Relaxed surfaces of Al3Te2As3Be2 (Imm2)

Miller indices refer to the conventional cell with roughly a = 4.0 Å, b = 20.0 Å, c = 5.7 Å. A slab's termination, or an adsorbate's site, needn't be the most stable one. Unless it was free, the lattice is the bulk crystal's, which may come from another functional.

A (100) slab with N added as an adsorbate (12 Al, 12 As, 8 Be, 1 N and 8 Te atoms, net moment 1 μB), relaxed in RPBE with the first 20 atoms held:
41
Lattice="5.7683 0 0 0 20.2738 0 0 0 20.3627" pbc="T T F"
Te 4.283 2.126 5.641
Te 4.283 18.148 5.641
As 4.379 6.297 5.677
As 4.467 10.137 5.729
As 4.379 13.976 5.677
Al 5.601 4.371 6.435
Be 5.365 8.215 6.365
Be 5.365 12.059 6.365
Al 5.601 15.902 6.435
Al 5.603 0 6.465
Be 2.875 2.001 7.783
Al 3.177 5.999 7.817
Al 3.291 10.137 7.819
Al 3.177 14.274 7.817
Be 2.875 18.272 7.783
As 1.76 0 7.885
As 1.703 3.958 7.937
As 1.703 16.316 7.937
Te 1.462 8.105 8.009
Te 1.462 12.168 8.009
Te 4.343 1.981 9.889
As 4.557 6.148 9.938
As 4.555 14.128 9.938
Te 4.343 18.295 9.887
Al 0.421 0.001 9.982
Al 0.266 4.112 10.041
As 4.638 10.138 9.99
Al 0.266 16.164 10.04
Be 5.742 8.116 10.091
Be 5.742 12.161 10.091
N 1.753 0.003 11.288
Al 2.682 5.625 11.425
Al 2.7 10.141 11.404
Al 2.681 14.651 11.426
Be 2.37 1.583 11.501
Be 2.369 18.698 11.498
As 1.461 3.661 12.14
As 1.462 16.618 12.138
Te 1.405 7.955 12.203
Te 1.4 12.323 12.205
As 2.461 0.003 13.134

A (100) slab with N added as an adsorbate (12 Al, 12 As, 8 Be, 1 N and 8 Te atoms, net moment 1 μB), relaxed in RPBE with the first 20 atoms held:
41
Lattice="5.7683 0 0 0 20.2738 0 0 0 20.3627" pbc="T T F"
Te 4.283 2.126 5.641
Te 4.283 18.148 5.641
As 4.379 6.297 5.677
As 4.467 10.137 5.729
As 4.379 13.976 5.677
Al 5.601 4.371 6.435
Be 5.365 8.215 6.365
Be 5.365 12.059 6.365
Al 5.601 15.902 6.435
Al 5.603 0 6.465
Be 2.875 2.001 7.783
Al 3.177 5.999 7.817
Al 3.291 10.137 7.819
Al 3.177 14.274 7.817
Be 2.875 18.272 7.783
As 1.76 0 7.885
As 1.703 3.958 7.937
As 1.703 16.316 7.937
Te 1.462 8.105 8.009
Te 1.462 12.168 8.009
Te 4.263 2.077 9.873
As 4.564 6.182 9.921
As 4.591 14.085 9.924
Te 4.389 18.233 9.902
Al 0.338 0.133 9.968
Al 0.264 4.139 10.044
As 4.644 10.127 9.974
Be 5.755 8.124 10.078
Be 5.758 12.124 10.076
Al 0.327 16.105 10.053
N 1.397 0.546 11.364
Al 2.706 5.746 11.438
Al 2.715 10.091 11.385
Al 2.708 14.425 11.422
Be 2.184 1.911 11.573
Be 2.735 18.099 11.765
As 1.389 3.913 12.233
Te 1.394 7.99 12.228
Te 1.396 12.207 12.222
As 1.485 16.321 12.236
As 2.444 20.081 12.759

A (100) slab with N added as an adsorbate (12 Al, 12 As, 8 Be, 1 N and 8 Te atoms, net moment 1 μB), relaxed in RPBE with the first 20 atoms held:
41
Lattice="5.7683 0 0 0 20.2738 0 0 0 20.3627" pbc="T T F"
Te 4.283 2.126 5.641
Te 4.283 18.148 5.641
As 4.379 6.297 5.677
As 4.467 10.137 5.729
As 4.379 13.976 5.677
Al 5.601 4.371 6.435
Be 5.365 8.215 6.365
Be 5.365 12.059 6.365
Al 5.601 15.902 6.435
Al 5.603 0 6.465
Be 2.875 2.001 7.783
Al 3.177 5.999 7.817
Al 3.291 10.137 7.819
Al 3.177 14.274 7.817
Be 2.875 18.272 7.783
As 1.76 0 7.885
As 1.703 3.958 7.937
As 1.703 16.316 7.937
Te 1.462 8.105 8.009
Te 1.462 12.168 8.009
Te 4.351 2.035 9.858
As 4.584 6.183 9.922
As 4.517 14.056 9.925
Te 4.392 18.248 9.896
Al 0.294 4.149 10.044
As 4.64 10.134 9.98
Al 0.27 16.027 10.006
Al 0.446 0.023 10.054
Be 5.758 8.137 10.08
Be 5.754 12.14 10.088
Al 2.709 5.787 11.42
Al 2.724 10.139 11.415
N 1.439 15.775 11.377
Be 2.483 1.989 11.498
Al 2.706 14.433 11.537
Be 2.759 18.611 11.748
As 1.553 0.103 12.191
As 1.484 3.876 12.191
Te 1.402 8.014 12.225
Te 1.36 12.214 12.269
As 2.462 16.581 12.762

A (100) slab with N added as an adsorbate (12 Al, 12 As, 8 Be, 1 N and 8 Te atoms, net moment 1 μB), relaxed in RPBE with the first 20 atoms held:
41
Lattice="5.7683 0 0 0 20.2738 0 0 0 20.3627" pbc="T T F"
Te 4.283 2.126 5.641
Te 4.283 18.148 5.641
As 4.379 6.297 5.677
As 4.467 10.137 5.729
As 4.379 13.976 5.677
Al 5.601 4.371 6.435
Be 5.365 8.215 6.365
Be 5.365 12.059 6.365
Al 5.601 15.902 6.435
Al 5.603 0 6.465
Be 2.875 2.001 7.783
Al 3.177 5.999 7.817
Al 3.291 10.137 7.819
Al 3.177 14.274 7.817
Be 2.875 18.272 7.783
As 1.76 0 7.885
As 1.703 3.958 7.937
As 1.703 16.316 7.937
Te 1.462 8.105 8.009
Te 1.462 12.168 8.009
Te 4.324 2.067 9.773
Te 4.321 18.207 9.771
Al 0.23 20.27 9.883
As 4.609 6.132 9.954
As 4.653 10.139 9.991
As 4.607 14.145 9.955
Al 0.347 4.093 10.072
Be 5.764 8.116 10.098
Be 5.762 12.162 10.1
Al 0.347 16.182 10.071
Al 2.725 10.144 11.416
Al 2.757 5.618 11.47
Al 2.758 14.66 11.477
Be 2.781 1.541 11.674
Be 2.773 18.745 11.669
N 2.69 0.005 12.033
As 1.579 3.601 12.187
Te 1.438 7.95 12.206
Te 1.429 12.331 12.21
As 1.58 16.678 12.182
As 0.766 0.022 12.306

A (100) slab with N added as an adsorbate (12 Al, 12 As, 8 Be, 1 N and 8 Te atoms, net moment 1 μB), relaxed in RPBE with the first 20 atoms held:
41
Lattice="5.7683 0 0 0 20.2738 0 0 0 20.3627" pbc="T T F"
Te 4.283 2.126 5.641
Te 4.283 18.148 5.641
As 4.379 6.297 5.677
As 4.467 10.137 5.729
As 4.379 13.976 5.677
Al 5.601 4.371 6.435
Be 5.365 8.215 6.365
Be 5.365 12.059 6.365
Al 5.601 15.902 6.435
Al 5.603 0 6.465
Be 2.875 2.001 7.783
Al 3.177 5.999 7.817
Al 3.291 10.137 7.819
Al 3.177 14.274 7.817
Be 2.875 18.272 7.783
As 1.76 0 7.885
As 1.703 3.958 7.937
As 1.703 16.316 7.937
Te 1.462 8.105 8.009
Te 1.462 12.168 8.009
Te 4.344 2.049 9.852
As 4.553 6.18 9.93
Te 4.366 18.226 9.852
Al 0.382 0.007 10.016
Al 0.286 4.167 10.049
As 4.526 10.11 9.982
As 4.605 14.049 9.97
Be 5.689 8.15 10.114
Al 0.322 16.084 10.062
Be 0.05 12.024 10.293
Al 2.499 10.256 11.312
N 1.258 11.606 11.273
Be 2.481 2.023 11.483
Al 2.671 5.843 11.453
Be 2.494 18.357 11.469
Al 2.907 14.605 11.657
As 1.668 0.047 12.053
As 1.473 3.886 12.194
Te 1.331 8.036 12.228
As 1.503 16.497 12.194
Te 2.031 12.449 13.034

A (100) slab (12 Al, 12 As, 8 Be and 8 Te atoms), relaxed in RPBE with the first 20 atoms held:
40
Lattice="5.7683 0 0 0 20.2738 0 0 0 20.3627" pbc="T T F"
Te 4.283 2.126 5.641
Te 4.283 18.148 5.641
As 4.379 6.297 5.677
As 4.467 10.137 5.729
As 4.379 13.976 5.677
Al 5.601 4.371 6.435
Be 5.365 8.215 6.365
Be 5.365 12.059 6.365
Al 5.601 15.902 6.435
Al 5.603 0 6.465
Be 2.875 2.001 7.783
Al 3.177 5.999 7.817
Al 3.291 10.137 7.819
Al 3.177 14.274 7.817
Be 2.875 18.272 7.783
As 1.76 0 7.885
As 1.703 3.958 7.937
As 1.703 16.316 7.937
Te 1.462 8.105 8.009
Te 1.462 12.168 8.009
Te 4.348 2.033 9.855
As 4.587 6.179 9.925
As 4.586 14.095 9.926
Te 4.349 18.24 9.855
Al 0.296 4.137 10.048
As 4.646 10.137 9.976
Al 0.296 16.135 10.047
Al 0.412 0 10.052
Be 5.761 8.135 10.079
Be 5.761 12.14 10.079
Al 2.722 5.761 11.431
Al 2.721 10.137 11.394
Al 2.721 14.514 11.431
Be 2.487 1.923 11.493
Be 2.487 18.349 11.494
As 1.596 0 12.137
As 1.497 3.837 12.187
Te 1.404 8.01 12.218
Te 1.404 12.265 12.219
As 1.495 16.436 12.188
